Relaxed structures: Fr2AgBiCl6

In Fr2AgBiCl6, a fraction x of the Cl atoms was replaced by Br. Every composition used one cell of 10 atoms with 6 of these sites, and the atoms and the lattice relaxed.

Fr2AgBiCl6 (Fm-3m), relaxed in optB88-vdW (VASP):
{"group": "Fm-3m", "cell": {"a": 10.826}, "sites": [["Ag", "4a", 0, 0, 0], ["Bi", "4b", 0, 0, 0.5], ["Cl", "24e", 0, 0, 0.2487], ["Fr", "8c", 0.25, 0.25, 0.25]]}

Fr2AgBiCl6 (Fm-3m), relaxed in r2SCAN+D3(BJ)-ATM (our DFT code):
{"group": "Fm-3m", "cell": {"a": 10.803}, "sites": [["Ag", "4a", 0, 0, 0], ["Bi", "4b", 0, 0, 0.5], ["Cl", "24e", 0, 0, 0.2494], ["Fr", "8c", 0.25, 0.25, 0.25]]}

Fr2AgBiBr2Cl4 (I4/mmm), relaxed in PBEsol (our DFT code):
{"group": "I4/mmm", "cell": {"a": 7.607, "c": 11.15}, "sites": [["Ag", "2a", 0, 0, 0], ["Bi", "2b", 0, 0, 0.5], ["Br", "4e", 0, 0, 0.2449], ["Cl", "8h", 0.2487, 0.2487, 0], ["Fr", "4d", 0, 0.5, 0.25]]}

Fr2AgBiBr2Cl4 (I4/mmm), relaxed in r2SCAN+D3(BJ)-ATM (our DFT code):
{"group": "I4/mmm", "cell": {"a": 7.673, "c": 11.248}, "sites": [["Ag", "2a", 0, 0, 0], ["Bi", "2b", 0, 0, 0.5], ["Br", "4e", 0, 0, 0.2466], ["Cl", "8h", 0.2497, 0.2497, 0.5], ["Fr", "4d", 0, 0.5, 0.25]]}

Fr2AgBiBr3Cl3 (Fmm2), relaxed in PBEsol (our DFT code):
{"group": "Fmm2", "cell": {"a": 10.757, "b": 11.18, "c": 10.97}, "sites": [["Ag", "4a", 0, 0, 0.0074], ["Bi", "4a", 0, 0, 0.496], ["Br", "4a", 0, 0, 0.7541], ["Br", "8c", 0, 0.2454, 0.9991], ["Cl", "4a", 0, 0, 0.2484], ["Cl", "8d", 0.2487, 0, 0.9989], ["Fr", "8b", 0.25, 0.25, 0.249]]}

Fr2AgBiBr3Cl3 (Fmm2), relaxed in optB88-vdW (VASP):
{"group": "Fmm2", "cell": {"a": 10.862, "b": 11.319, "c": 11.112}, "sites": [["Ag", "4a", 0, 0, 0.0083], ["Bi", "4a", 0, 0, 0.4965], ["Br", "4a", 0, 0, 0.7534], ["Br", "8c", 0, 0.2466, 0.9987], ["Cl", "4a", 0, 0, 0.2497], ["Cl", "8d", 0.2493, 0, 0.9987], ["Fr", "8b", 0.25, 0.25, 0.2486]]}

Fr2AgBiBr3Cl3 (Fmm2), relaxed in r2SCAN+D3(BJ)-ATM (our DFT code):
{"group": "Fmm2", "cell": {"a": 10.837, "b": 11.283, "c": 11.082}, "sites": [["Ag", "4a", 0, 0, 0.0081], ["Bi", "4a", 0, 0, 0.4964], ["Br", "4a", 0, 0, 0.7525], ["Br", "8c", 0, 0.2472, 0.9988], ["Cl", "4a", 0, 0, 0.2503], ["Cl", "8d", 0.2499, 0, 0.4988], ["Fr", "8b", 0.25, 0.25, 0.2487]]}

Fr2AgBiBr5Cl (I4mm), relaxed in PBEsol (our DFT code):
{"group": "I4mm", "cell": {"a": 7.928, "c": 10.971}, "sites": [["Ag", "2a", 0, 0, 0.0081], ["Bi", "2a", 0, 0, 0.4962], ["Br", "2a", 0, 0, 0.7541], ["Br", "8c", 0.2461, 0.2461, 0.9988], ["Cl", "2a", 0, 0, 0.2485], ["Fr", "4b", 0, 0.5, 0.2489]]}

Fr2AgBiBr5Cl (I4mm), relaxed in r2SCAN+D3(BJ)-ATM (our DFT code):
{"group": "I4mm", "cell": {"a": 7.998, "c": 11.078}, "sites": [["Ag", "2a", 0, 0, 0.0085], ["Bi", "2a", 0, 0, 0.4965], ["Br", "2a", 0, 0, 0.7527], ["Br", "8c", 0.2478, 0.2478, 0.9986], ["Cl", "2a", 0, 0, 0.2507], ["Fr", "4b", 0, 0.5, 0.2486]]}

Fr2AgBiBr6 (Fm-3m), relaxed in PBEsol (our DFT code):
{"group": "Fm-3m", "cell": {"a": 11.213}, "sites": [["Ag", "4a", 0, 0, 0], ["Bi", "4b", 0, 0, 0.5], ["Br", "24e", 0, 0, 0.2463], ["Fr", "8c", 0.25, 0.25, 0.25]]}

Fr2AgBiBr6 (Fm-3m), relaxed in r2SCAN+D3(BJ)-ATM (our DFT code):
{"group": "Fm-3m", "cell": {"a": 11.317}, "sites": [["Ag", "4a", 0, 0, 0], ["Bi", "4b", 0, 0, 0.5], ["Br", "24e", 0, 0, 0.2479], ["Fr", "8c", 0.25, 0.25, 0.25]]}
